Relaxed structures: amorphous Hf80Al20 oxynitride with 46% N

A learned potential made each cell by melting and quenching, and DFT then relaxed it at 0 K.

A cell of the glass, with its volume free (Al8Hf31N28O32), relaxed in r2SCAN+rVV10:
99
Lattice="10.6405 0 0 0 10.6405 0 0 0 10.6405" pbc="T T T"
N 9.254 5.239 0.12
O 5.441 9.008 0.181
O 7.021 2.776 0.366
Hf 5.455 6.774 0.389
N 10.069 7.879 0.497
N 2.086 9.434 0.655
O 4.173 0.649 0.799
N 1.631 1.851 1.096
Al 10.457 1.639 1.261
Hf 8.225 4.034 1.413
Hf 5.436 2.1 1.647
O 4.382 3.824 1.574
O 6.807 5.72 1.592
Hf 8.536 7.176 1.692
O 9.903 0.062 1.844
Al 5.91 9.68 1.781
N 4.06 6.429 1.874
Hf 0.495 9.027 1.887
Hf 2.564 4.86 1.984
N 1.506 6.999 2.179
O 7.269 8.635 2.227
O 9.621 2.849 2.315
Hf 2.72 0.509 2.415
N 6.66 0.521 2.595
O 4.438 9.438 2.716
O 6.756 3.333 2.871
Hf 5.31 5.085 3.098
O 8.958 5.618 3.085
O 0.875 4.51 3.229
O 9.658 8.273 3.287
Hf 8.378 10.224 3.252
N 4.192 1.565 3.449
Hf 3.266 7.825 3.37
N 1.762 9.568 3.558
Hf 0.428 6.387 3.802
O 1.513 1.616 3.901
N 3.579 4.272 4.02
Hf 10.466 2.955 4.232
N 4.833 6.806 4.357
Hf 5.501 0.325 4.505
N 9.546 1.026 4.514
Al 7.199 3.175 4.622
Al 8.124 5.517 4.71
O 6.463 4.76 4.815
N 2.161 6.665 4.896
Hf 3.115 2.551 5.081
N 7.604 7.12 5.146
Hf 0.821 10.579 5.063
N 7.374 9.731 5.161
O 4.415 9.339 5.332
N 8.865 3.9 5.357
N 6.645 1.773 5.503
Hf 3.837 5.508 5.71
Hf 5.882 7.876 5.685
O 1.113 3.269 5.817
O 10.247 6.774 5.753
Hf 8.883 8.255 6.105
Hf 8.273 0.708 6.204
O 4.343 1.043 6.189
O 1.961 0.948 6.433
N 10.019 9.97 6.424
N 4.032 3.655 6.774
Hf 1.392 7.014 6.831
N 1.758 9.001 6.891
O 5.523 6.251 6.953
Hf 3.483 10.024 7.034
Al 8.691 4.117 7.26
Hf 0.635 2.215 7.527
Hf 5.422 2.283 7.486
N 2.967 6.059 7.62
O 9.258 1.745 7.748
O 5.212 8.611 7.823
O 8.162 5.792 7.866
O 6.804 0.552 8.011
N 7.107 3.441 8.039
O 10.245 4.11 8.106
Al 6.479 5.203 8.141
N 8.586 8.65 8.184
Al 4.388 7.006 8.331
Hf 0.159 9.476 8.253
Hf 3.431 4.236 8.802
N 0.471 7.388 8.758
O 0.925 0.555 8.899
N 1.765 3.013 8.945
O 3.59 10.396 9
Hf 6.928 9.374 9.127
N 4.414 2.485 9.286
Hf 7.91 1.835 9.411
N 5.202 5.631 9.407
Hf 9.158 6.919 9.365
O 3.555 7.7 9.836
Hf 2.646 1.402 9.947
Hf 0.241 4.066 10.027
O 7.711 0.065 10.334
O 9.679 2.373 10.443
O 7.4 7.521 10.372
Al 3.712 9.422 10.468
N 1.937 5.139 10.626
Hf 1.623 7.197 10.565

A cell of the glass, with its volume free (Al8Hf32N28O34), relaxed in r2SCAN+rVV10:
102
Lattice="10.8003 0 0 0 10.8003 0 0 0 10.8003" pbc="T T T"
Hf 0.912 7.23 0.049
O 6.472 1.945 0.076
N 2.106 8.989 0.09
O 7.143 4.435 0.243
O 7.533 10.18 0.41
Al 0.58 10.157 0.472
N 0.122 2.874 0.65
Hf 9.508 4.306 0.703
Hf 3.953 4.965 0.694
Hf 5.125 0.442 0.775
Hf 8.457 1.232 0.751
O 2.704 6.529 0.833
Hf 4.021 8.212 0.785
Hf 2.104 1.841 0.896
O 10.278 8.868 1.217
N 7.559 7.374 1.299
N 2.618 3.743 1.493
N 0.014 5.84 1.452
O 1.088 0.243 2.002
Hf 6.663 3.307 1.953
O 8.702 2.775 2.101
Hf 8.296 9.054 2.134
O 4.701 9.731 2.108
O 3.659 1.27 2.211
O 6.646 1.218 2.283
N 5.194 4.646 2.37
O 9.257 0.197 2.461
O 8.013 4.995 2.56
O 4.755 7.383 2.554
Hf 6.475 6.371 2.708
Hf 1.349 4.539 2.833
Al 10.494 7.006 2.906
O 1.188 8.13 3.194
Hf 0.084 10.018 3.531
N 9.465 8.329 3.677
O 7.166 9.925 3.71
Hf 8.001 1.09 3.868
Hf 5.212 8.947 3.945
O 7.027 3.083 4.043
Al 4.241 4.458 3.953
N 2.699 5.508 4.033
Hf 3.116 1.327 4.135
O 1.536 2.823 4.135
N 10.502 5.501 4.096
Hf 8.842 4.274 4.258
Al 2.272 7.354 4.302
N 6.786 7.482 4.37
O 4.382 2.784 4.605
O 1.516 10.755 4.835
O 4.495 10.76 4.793
O 9.425 2.467 4.909
O 3.792 7.96 4.956
N 9.429 10.607 5.182
Hf 8.423 8.821 5.429
N 5.141 5.131 5.451
O 7.024 1.222 5.703
N 7.807 5.064 5.834
Al 10.679 6.182 5.782
Hf 6.319 3.332 5.97
N 1.485 7.082 6.01
Hf 1.15 3.098 6.134
Hf 6.379 6.57 6.115
Hf 3.318 6.009 6.277
Hf 5.425 0.218 6.539
O 2.669 1.563 6.538
Al 1.378 0.293 6.602
N 6.404 9.143 6.575
Hf 9.02 1.28 6.702
N 9.526 7.43 6.675
N 10.72 4.634 6.97
N 2.665 4.274 7.097
N 0.16 1.584 7.265
N 8.008 3.037 7.539
N 5.401 2.222 7.644
N 4.694 6.892 7.577
Hf 8.814 4.919 7.684
Hf 0.565 7.967 7.716
O 1.53 9.757 7.722
O 4.169 10.114 7.794
O 8.454 10.732 8.091
Al 1.316 4.871 8.288
Hf 3.554 2.694 8.524
O 6.724 5.256 8.458
Hf 5.449 8.609 8.454
Al 4.996 5.692 8.909
N 1.34 6.523 8.976
O 7.358 8.075 9.106
Hf 6.692 3.133 9.2
O 1.515 3.328 9.154
Hf 2.883 10.309 9.44
Hf 10.78 2.01 9.51
O 10.366 8.462 9.477
N 4.541 4.087 9.629
Hf 8.704 9.525 9.573
O 9.143 5.46 9.717
O 8.74 2.612 10.019
N 1.311 0.663 10.068
N 4.797 9.602 10.24
N 3.722 1.355 10.252
Hf 7.3 6.441 10.358
N 5.187 6.717 10.432
O 9.825 0.207 10.499

A cell of the glass, with its volume free (Al8Hf31N28O32), relaxed in r2SCAN+rVV10:
99
Lattice="10.7282 0 0 0 10.7282 0 0 0 10.7282" pbc="T T T"
O 4.842 0.367 0.008
O 3.79 3.327 0.12
Hf 7.658 6.568 0.124
Hf 10.453 2.623 0.294
N 6.654 4.672 0.258
N 5.905 7.586 0.316
O 9.755 0.645 0.922
O 1.607 10.195 1.23
O 3.387 6.972 1.428
O 1.294 3.209 1.595
Hf 10.588 7.131 1.586
O 6.925 2.063 1.698
Al 3.046 3.157 1.708
Al 2.775 8.815 1.678
N 8.759 6.003 1.806
O 9.76 9.054 1.835
O 3.376 1.442 1.941
Hf 7.626 3.973 1.891
Hf 5.365 0.61 2.046
N 9.438 2.957 2.185
Al 0.19 10.399 2.25
Al 8.504 1.267 2.256
Hf 5.295 7.724 2.321
N 4.407 9.496 2.349
O 0.659 5.43 2.538
N 1.481 8.022 2.765
O 7.224 0.011 2.901
O 3.623 4.255 2.966
Al 0.206 3.715 3.097
Hf 2.427 6.164 3.161
O 9.685 0.38 3.415
N 6.981 4.669 3.66
N 6.926 7.869 3.71
Hf 8.245 6.34 3.848
O 4.354 6.624 3.797
Hf 8.422 9.312 3.774
O 1.314 10.529 3.806
O 4.939 1.368 3.923
Hf 2.801 1.208 4.092
N 1.237 2.587 4.28
Hf 5.013 4.818 4.527
N 9.842 7.811 4.502
O 10.067 4.425 4.626
Hf 1.103 8.583 4.768
N 1.688 6.529 5.111
Hf 10.633 1.052 5.214
Hf 6.432 0.851 5.332
O 5.116 9.853 5.298
Hf 8.109 3.696 5.384
O 6.011 3.219 5.518
N 8.518 1.65 5.557
N 7.759 9.788 5.615
N 3.549 4.419 5.933
N 8.341 5.805 5.859
Hf 10.481 6.084 5.989
Hf 6.194 8.324 6.013
N 2.653 1.094 6.078
Hf 1.681 3.564 6.225
O 2.709 8.655 6.248
N 5.327 6.415 6.277
N 0.258 10.024 6.366
Hf 3.167 6.486 6.648
Hf 4.038 10.429 6.942
N 0.016 2.189 7.006
Hf 9.092 9.157 7.049
N 5.547 1.117 7.128
Hf 4.776 3.042 7.211
N 7.984 3.66 7.415
Hf 7.087 5.772 7.444
N 0.924 5.078 7.483
N 10.462 7.547 7.541
O 7.543 7.827 7.515
Hf 8.85 1.873 7.696
O 5.264 9.005 7.934
Hf 1.512 1.202 8.01
N 2.77 2.894 7.961
Hf 1.368 8.887 7.979
O 8.74 10.589 8.405
O 2.598 7.321 8.458
N 5.753 4.215 8.555
N 2.791 10.429 8.6
N 8.402 5.645 9.141
Hf 10.414 6.143 9.108
Al 7.56 3.925 9.325
O 0.276 9.865 9.345
Hf 2.143 3.899 9.561
O 8.739 2.611 9.781
O 3.511 5.498 9.862
Hf 5.481 9.272 9.943
N 1.417 1.846 10.026
O 0.205 4.357 10.057
Al 4.988 4.535 10.199
Al 2.862 7.085 10.3
O 9.41 7.715 10.434
Hf 9.261 9.792 10.382
O 7.299 9.875 10.495
Hf 2.799 0.334 10.607
O 1.063 6.881 10.636
O 3.303 8.858 10.596

A cell of the glass, with its volume free (Al7Hf31N27O32), relaxed in r2SCAN+rVV10:
97
Lattice="10.691 0 0 0 10.691 0 0 0 10.691" pbc="T T T"
Hf 0.771 3.629 0.165
N 7.266 6.909 0.193
N 5.327 2.275 0.403
N 9.792 2.332 0.444
O 5.474 10.323 0.418
O 2.364 4.943 0.663
Hf 0.83 0.851 0.925
O 4.816 5.165 0.855
Hf 9.207 6.677 1.116
O 2.084 9.902 1.1
Hf 8.992 9.899 1.097
Hf 3.927 3.383 1.377
N 10.393 4.93 1.434
N 0.9 7.458 1.553
Hf 8.705 3.748 1.674
Hf 3.954 9.242 1.661
N 1.951 2.437 1.781
Al 1.29 5.717 1.94
Hf 5.978 1.183 2.013
Hf 5.967 6.321 2.016
O 5.882 8.397 2.115
N 7.68 0.094 2.235
O 8.965 8.308 2.246
N 10.493 0.055 2.525
N 7.816 5.597 2.524
O 4.287 0.262 2.674
O 7.495 2.653 2.878
Hf 1.018 8.938 2.944
N 4.528 3.321 3.29
N 2.941 8.694 3.319
O 1.716 4.959 3.523
Hf 8.93 1.177 3.66
Hf 1.633 2.586 3.823
N 4.877 6.425 3.823
Hf 6.913 9.273 3.752
O 6.098 0.976 4.047
N 10.327 2.785 4.038
Al 8.131 6.115 4.277
Hf 3.75 4.907 4.521
O 9.808 5.598 4.539
O 0.366 7.837 4.546
Al 4.409 0.421 4.555
O 2.49 0.808 4.607
Hf 6.22 2.879 4.785
O 8.367 10.291 4.81
Al 0.824 6.016 4.94
Hf 3.858 7.899 4.947
N 7.731 7.781 4.989
N 5.315 9.471 5.055
O 7.489 4.783 5.321
O 2.512 6.388 5.436
N 8.063 2.145 5.469
Hf 9.344 3.802 5.608
Hf 9.592 8.751 5.644
O 2.427 3.434 5.717
O 4.777 1.656 5.886
N 5.054 4.27 6.012
N 10.58 10.575 6.018
Al 1.697 0.09 6.063
O 2.707 9.333 6.41
O 0.415 4.997 6.517
Hf 8.867 0.863 6.8
Hf 6.311 8.799 6.84
N 4.808 7.354 6.872
Hf 3.956 3.002 7.115
Hf 6.165 5.706 7.057
O 2.076 1.423 7.266
N 9.895 2.552 7.337
O 10.02 7.615 7.253
O 8.26 9.621 7.294
Hf 1.069 3.312 7.56
O 7.927 4.717 8.127
Hf 3.498 8.535 8.095
Hf 0.352 6.228 8.343
N 7.141 7.336 8.275
O 2.755 4.146 8.487
N 5.349 9.687 8.454
O 7.609 1.544 8.627
O 4.21 1.601 8.671
Hf 8.764 8.33 8.822
Al 2.587 0.9 8.873
N 5.373 5.174 8.854
N 2.118 7.068 8.866
Hf 8.854 3.173 9.113
N 0.024 4.328 9.115
O 2.375 9.903 9.159
Hf 5.852 0.888 9.517
Al 7.062 5.544 9.604
O 1.534 1.894 9.822
Hf 3.684 5.756 9.801
N 10.155 7.25 9.925
O 7.822 9.648 10.114
Hf 6.016 8.471 10.159
Hf 1.302 8.425 10.398
O 10.59 9.995 10.4
N 4.05 7.826 10.541
O 7.844 4.251 10.633

A cell of the glass, with its volume free (Al8Hf32N28O34), relaxed in r2SCAN+rVV10:
102
Lattice="10.7198 0 0 0 10.7198 0 0 0 10.7198" pbc="T T T"
O 9.576 0.627 0.111
Hf 5.515 2.368 0.344
O 9.813 3.568 0.255
O 0.925 7.543 0.316
Hf 4.056 5.602 0.42
O 4.506 0.638 0.779
Hf 7.877 10.268 0.788
Hf 7.279 6.182 1.024
Al 8.336 2.858 1.227
N 1.598 2.139 1.295
N 3.631 8.938 1.32
O 1.359 9.961 1.262
O 6.491 8.852 1.474
N 7.054 1.319 1.574
N 4.337 3.601 1.617
O 9.25 6.468 1.642
N 7.349 4.34 1.84
Hf 2.981 0.384 1.909
Hf 10.575 0.705 1.885
O 2.498 5.829 1.867
N 5.387 6.334 1.939
Hf 1.977 7.795 2.145
Hf 2.425 3.779 2.403
N 9.146 10.004 2.373
N 9.356 2.192 2.689
Hf 5.075 8.287 2.78
Hf 5.744 4.288 3.018
N 0.713 4.571 3.537
Hf 10.013 6.092 3.499
Hf 7.611 1.101 3.612
N 0.638 7.659 3.647
O 0.534 0.163 3.814
N 3.225 0.862 3.943
O 3.136 8.579 3.853
Hf 9.958 9.255 4.071
O 5.811 9.94 4.077
N 6.081 2.496 4.236
Hf 10.06 3.105 4.336
O 3.447 3.652 4.266
O 5.751 7.495 4.489
O 8.747 7.487 4.63
Al 4.363 2.127 4.778
O 8.948 4.803 4.795
O 6.247 5.097 4.827
N 8.405 10.274 4.912
Al 1.579 0.809 5.07
O 3.123 6.196 5.106
N 8.557 2.177 5.333
Hf 4.102 10.117 5.31
Hf 1.853 4.624 5.409
Hf 7.106 8.729 5.381
N 1.104 2.622 5.534
Hf 1.853 7.879 5.542
Hf 7.137 3.568 5.912
Hf 4.982 6.286 5.89
O 0.01 8.773 6.007
N 0.444 6.044 6.118
O 4.05 8.276 6.347
N 2.242 10.2 6.297
N 4.492 1.103 6.465
Hf 9.037 6.314 6.506
O 0.033 0.61 6.627
Hf 8.658 0.582 6.621
N 7.109 7.259 6.968
N 6.928 9.992 7.029
O 5.406 4.282 7.066
Al 0.631 2.199 7.244
O 2.406 4.78 7.407
Al 0.691 9.685 7.357
N 8.118 4.721 7.453
O 7.438 2.045 7.672
Al 1.162 6.028 7.883
O 4.614 6.425 7.885
N 1.776 7.814 8.012
Hf 3.064 0.626 8.078
Al 3.668 7.897 8.112
Hf 6.008 0.732 8.172
O 9.474 7.279 8.289
O 9.369 10.081 8.265
O 2.057 2.426 8.362
Hf 3.943 3.816 8.534
Hf 6.487 5.753 8.518
Hf 7.775 8.711 8.573
N 10.257 2.29 8.684
N 3.92 9.653 8.921
N 1.229 10.498 9.015
N 4.569 1.938 9.147
Hf 8.709 3.577 9.087
O 0.217 5.192 9.202
Al 10.282 0.502 9.267
N 6.688 10.234 9.726
O 6.386 7.468 9.758
N 5.348 4.616 9.887
O 8.146 5.545 9.993
O 3.652 7.35 10.026
Hf 0.922 3.262 10.147
Hf 2.079 8.952 10.069
O 2.626 4.374 10.173
O 7.426 2.742 10.273
Hf 9.9 6.806 10.258
O 8.773 8.445 10.476
Hf 5.142 9.014 10.497

A cell of the glass, with its volume free (Al8Hf31N28O32), relaxed in r2SCAN+rVV10:
99
Lattice="10.7218 0 0 0 10.7218 0 0 0 10.7218" pbc="T T T"
Hf 10.547 7.529 0.242
O 5.003 1.85 0.317
Al 3.845 5.45 0.434
O 4.145 9.673 0.386
Hf 8.773 1.744 0.533
N 1.555 8.817 0.744
Al 5.883 9.249 0.7
O 2.132 0.837 0.925
Hf 7.368 6.722 0.897
O 5.212 4.542 1.046
N 7.215 10.577 0.983
Hf 1.125 4.455 1.064
O 10.151 3.078 1.411
N 10.043 0.346 1.498
N 7.389 2.745 1.65
O 0.056 6.01 1.641
O 5.976 7.84 1.734
N 8.903 8.012 1.727
O 2.823 5.811 1.793
Hf 5.96 1.218 2.044
Hf 2.879 9.848 2.254
Hf 8.647 9.921 2.443
O 1.759 3.336 2.536
N 7.872 5.43 2.473
Hf 0.707 1.648 2.563
Hf 6.023 4.256 2.961
N 4.624 10.607 2.995
Hf 8.971 3.631 3.237
Hf 9.587 6.66 3.209
O 4.89 2.574 3.256
Al 3.485 6.411 3.29
O 3.028 8.181 3.388
N 1.883 0.339 3.697
O 7.136 0.384 3.652
O 0.197 7.958 3.78
N 10.035 1.939 4.041
N 5.092 5.811 3.984
N 10.195 4.925 4.415
Al 5.766 10.019 4.39
Hf 3.712 1.394 4.518
N 9.327 9.966 4.536
N 7.409 3.374 4.573
Al 1.69 7.848 4.585
O 6.465 8.406 4.64
N 2.379 6.146 4.778
Al 6.461 6.643 4.901
O 8.356 6.806 5.123
Hf 8.402 1.301 5.166
O 2.74 3.132 5.214
Hf 0.428 10.655 5.221
Hf 1.301 4.518 5.418
N 4.627 10.577 5.711
Hf 8.183 8.823 5.83
O 5.057 2.336 5.98
Al 9.441 5.588 6.026
N 1.514 8.976 6.051
O 7.186 10.515 6.07
Hf 3.89 6.315 6.25
O 2.276 0.96 6.468
Hf 6.683 3.895 6.567
N 5.887 5.897 6.589
N 10.043 0.931 6.768
N 0.328 6.072 6.907
O 7.7 2.099 6.98
Hf 3.331 9.821 7.101
N 8.458 4.722 7.238
Hf 5.927 0.854 7.298
Hf 3.546 2.971 7.273
O 0.984 3.393 7.287
N 3.118 4.926 7.395
O 9.48 8.71 7.379
Hf 0.56 7.97 7.608
O 7.06 8.142 7.556
N 3.874 7.848 7.679
Hf 0.94 1.443 7.924
Al 8.829 1.439 8.218
N 5.446 3.005 8.316
N 4.624 10.698 8.508
Hf 1.401 5.081 8.598
Hf 5.761 6.922 8.565
O 7.71 0.161 8.719
N 1.927 10.152 8.912
O 2.622 2.217 8.963
Hf 8.194 8.917 9.074
Hf 8.749 4.982 9.169
N 1.283 7.066 9.363
O 10.236 1.34 9.498
O 8.138 2.834 9.57
N 6.741 5.38 9.767
O 10.665 4.472 9.903
N 8.899 6.921 9.868
Hf 2.866 8.308 9.868
O 9.999 9.259 9.913
Hf 3.638 0.827 10.011
O 6.487 8.319 10.013
O 4.253 6.811 10.142
Hf 6.184 3.419 10.186
O 2.554 4.563 10.32
Hf 0.659 10.483 10.64
